Relaxed point defects in Hf5Ti2N8 (Cmmm)

Each is one defect in a periodic cell, named by the atoms that it adds and removes. Nearby atoms may have rearranged, and its site needn't be the most stable one. Unless it was free, the lattice is the bulk crystal's, which may come from another functional.

One interstitial He atom (HeHf20N32Ti8), relaxed in r2SCAN with the lattice free:
61
Lattice="8.8245 0 0 4.4123 6.3682 -6.2647 -8.8245 0 12.5294" pbc="T T T"
Hf 6.465 4.793 -4.705
N 8.827 4.832 -4.706
Hf 11.189 4.793 -4.705
Ti 8.827 3.249 -3.14
N 8.827 1.94 -1.573
N 4.414 4.431 -1.574
Hf 2.354 4.787 -1.575
Hf 6.475 4.787 -1.575
N 8.827 4.829 -1.577
Ti 4.414 3.131 -0.006
N 2.207 3.187 -0.006
N 6.622 3.187 -0.006
Ti 8.827 3.249 -0.006
N 4.414 1.544 1.558
Hf 2.052 1.584 1.559
Hf 6.776 1.584 1.559
N 0.002 1.94 1.56
N 4.414 4.431 1.562
N 0.002 4.829 1.564
Hf 2.354 4.787 1.562
Hf 6.475 4.787 1.562
N -2.195 0.004 3.127
N 2.2 0.004 3.127
Hf 4.414 0.004 3.124
Ti 4.414 3.128 3.125
Ti 0.002 3.249 3.127
N 2.208 3.188 3.126
N 6.621 3.188 3.126
N 4.414 1.548 4.688
Hf -2.058 1.59 4.69
Hf 2.063 1.59 4.69
N 0.002 1.946 4.69
N 4.414 4.437 4.692
Hf -2.36 4.793 4.693
N 0.002 4.832 4.694
Hf 2.364 4.793 4.693
N -2.234 0.004 6.258
He 0.002 0.004 6.258
N 2.239 0.004 6.258
Hf 4.414 0.004 6.258
Ti 4.414 3.128 6.258
N -2.205 3.19 6.258
Ti 0.002 3.246 6.258
N 2.209 3.19 6.258
N -4.41 1.548 7.828
Hf -2.058 1.59 7.827
Hf 2.063 1.59 7.827
N 0.002 1.946 7.826
N -4.41 4.437 7.825
Hf -4.41 0.004 9.392
N -2.195 0.004 9.39
N 2.2 0.004 9.39
Ti -4.41 3.128 9.392
N -2.204 3.188 9.391
N 2.208 3.188 9.391
N -4.41 1.544 10.958
Hf -6.772 1.584 10.957
Hf -2.048 1.584 10.957
N -6.625 0.004 12.523
Hf -4.41 0.004 12.523
N -2.195 0.004 12.523
